Relaxed surfaces of Cd4STe3 (P3m1)

Miller indices refer to the conventional cell with roughly a = 4.5 Å, c = 14.8 Å. A slab's termination, or an adsorbate's site, needn't be the most stable one. Unless it was free, the lattice is the bulk crystal's, which may come from another functional.

A (11-20) slab (20 Cd, 5 S and 15 Te atoms), relaxed in r2SCAN:
40
Lattice="7.8253 0 0 0 14.78 0 0 0 23.4159" pbc="T T F"
Te 5.382 6.01 6.904
Te 2.45 9.876 6.85
Te 5.396 13.762 6.851
S 2.652 2.529 7.574
Cd 3.057 7.292 7.634
Cd 4.761 11.18 7.605
Cd 3.091 0.126 7.776
Cd 4.848 3.571 8.063
Cd 6.431 6.977 9.324
Cd 1.34 10.716 9.291
Cd 6.459 14.651 9.31
Te 1.278 6.026 9.399
Te 6.464 9.836 9.379
Te 1.273 13.586 9.404
S 6.546 2.441 9.606
Cd 1.272 3.154 9.597
S 2.61 2.413 11.708
Cd 5.169 3.081 11.708
Te 5.211 5.971 11.708
Cd 2.562 6.994 11.708
Te 2.558 9.838 11.708
Cd 5.215 10.831 11.708
Te 5.228 13.683 11.708
Cd 2.542 14.618 11.708
S 6.546 2.441 13.81
Cd 1.272 3.154 13.819
Te 1.278 6.026 14.017
Te 6.464 9.836 14.037
Te 1.273 13.586 14.012
Cd 6.431 6.977 14.092
Cd 1.34 10.716 14.125
Cd 6.459 14.651 14.106
Cd 4.848 3.571 15.353
Cd 3.091 0.126 15.64
S 2.652 2.529 15.842
Cd 3.057 7.292 15.782
Cd 4.761 11.18 15.811
Te 5.382 6.01 16.512
Te 2.45 9.876 16.566
Te 5.396 13.762 16.564

A (10-10) slab (12 Cd, 3 S and 9 Te atoms), relaxed in r2SCAN with the first 8 atoms held:
24
Lattice="4.5179 0 0 0 14.78 0 0 0 23.5095" pbc="T T F"
Cd 0 0.006 11.103
S 0 2.551 11.103
Cd 0 7.042 11.103
Te 0 9.876 11.103
Cd 2.259 3.165 12.407
Te 2.259 6.01 12.407
Cd 2.259 10.912 12.407
Te 2.259 13.745 12.407
Te 2.259 10.189 6.803
S 2.259 2.778 7.55
Cd 2.259 7.645 7.708
Cd 2.259 0.396 7.916
Te 0 6.19 8.391
Cd 0 10.747 8.378
Te 0 13.685 8.457
Cd 0 3.301 8.623
S 2.259 2.482 14.852
Cd 2.259 6.903 15.126
Te 2.259 9.877 15.084
Cd 2.259 14.632 15.125
Cd 0 3.608 15.439
Cd 0 11.388 15.745
Te 0 6.078 16.587
Te 0 13.947 16.654

A (11-21) slab (20 Cd, 5 S and 15 Te atoms), relaxed in r2SCAN with the first 16 atoms held:
40
Lattice="7.8253 0 0 3.9126 14.9516 0 0 0 25.117" pbc="T T F"
S 2.608 1.839 10.549
Cd 5.217 2.446 10.642
Te 5.217 5.258 11.072
Cd 2.608 6.278 11.228
Te 2.608 9.08 11.656
Cd 5.217 10.104 11.813
Te 5.217 12.904 12.241
Cd 10.434 13.934 12.398
S 6.521 1.498 12.782
Cd 1.304 2.105 12.875
Te 1.304 4.917 13.305
Cd 6.521 5.937 13.461
Te 6.521 8.738 13.889
Cd 9.13 9.763 14.046
Te 9.13 12.563 14.474
Cd 6.521 13.593 14.631
Te 10.331 9.66 6.862
Te 5.465 13.713 7.448
Cd 4.609 11.084 7.65
Cd 10.952 14.644 8.503
S 6.57 2.119 8.584
Te 9.318 5.798 8.662
Cd 0.879 3.19 9.225
Cd 9.267 10.321 9.263
Te 6.493 9.589 9.358
Cd 6.915 6.856 9.478
Te 9.146 13.17 10.014
Cd 6.507 14.243 9.994
S 2.772 1.17 14.774
Cd 5.248 1.956 14.894
Te 4.957 4.732 15.522
Cd 2.292 5.947 15.807
Cd 4.748 9.835 15.775
Cd 10.924 13.656 16.285
Cd 1.265 1.99 16.54
Te 2.35 8.645 16.466
S 6.728 1.158 16.847
Te 5.396 12.317 16.922
Cd 6.858 4.164 17.309
Te 1.582 4.273 18.101
